Relaxed crystal structures

EuNb2V2 (I4/mmm), relaxed in r2SCAN:
{"group": "I4/mmm", "cell": {"a": 3.002, "c": 20.932}, "sites": [["Eu", "2a", 0, 0, 0], ["Nb", "4e", 0, 0, 0.3661], ["V", "4e", 0, 0, 0.2174]]}

EuNb2V2 (P-3m1), relaxed in r2SCAN:
{"group": "P-3m1", "cell": {"a": 4.46, "c": 52.534}, "sites": [["V", "2d", "1/3", "2/3", 0.0075], ["V", "2c", 0, 0, 0.0223], ["V", "2d", "2/3", "1/3", 0.0372], ["V", "2d", "1/3", "2/3", 0.0525], ["V", "2c", 0, 0, 0.0673], ["V", "2d", "2/3", "1/3", 0.0829], ["V", "2d", "1/3", "2/3", 0.0978], ["V", "2c", 0, 0, 0.1139], ["Nb", "2d", "2/3", "1/3", 0.1327], ["Nb", "2d", "1/3", "2/3", 0.1507], ["Nb", "2c", 0, 0, 0.1701], ["Nb", "2d", "2/3", "1/3", 0.1905], ["Nb", "2d", "1/3", "2/3", 0.2087], ["Nb", "2c", 0, 0, 0.23], ["Nb", "2d", "2/3", "1/3", 0.2479], ["Nb", "2d", "1/3", "2/3", 0.2632], ["Eu", "2c", 0, 0, 0.2985], ["Eu", "2d", "2/3", "1/3", 0.354], ["Eu", "2d", "1/3", "2/3", 0.4147], ["Eu", "2d", "2/3", "1/3", 0.4693]]}

EuNb2V2 (P21/c), relaxed in r2SCAN:
{"group": "P2_1/c", "cell": {"a": 60.456, "b": 4.451, "c": 6.335, "beta": 91.49}, "sites": [["Eu", "4e", 0.0271, 0, 0.2557], ["Eu", "4e", 0.0754, 0, 0.7674], ["Eu", "4e", 0.1295, 0, 0.2791], ["Eu", "4e", 0.1782, 0.5002, 0.2917], ["Nb", "4e", 0.2285, 0.2432, 0.4338], ["Nb", "4e", 0.2285, 0.743, 0.681], ["Nb", "4e", 0.3966, 0.2501, 0.2241], ["Nb", "4e", 0.3966, 0.7499, 0.4742], ["Nb", "4e", 0.438, 0.2501, 0.4845], ["Nb", "4e", 0.438, 0.7499, 0.2345], ["Nb", "4e", 0.4794, 0.25, 0.2448], ["Nb", "4e", 0.4794, 0.75, 0.4948], ["V", "4e", 0.2649, 0.2497, 0.1915], ["V", "4e", 0.2649, 0.7502, 0.4413], ["V", "4e", 0.2965, 0.2495, 0.9492], ["V", "4e", 0.2965, 0.7495, 0.1994], ["V", "4e", 0.3285, 0.2498, 0.7072], ["V", "4e", 0.3285, 0.7498, 0.4572], ["V", "4e", 0.3598, 0.2496, 0.465], ["V", "4e", 0.3598, 0.7504, 0.215]]}
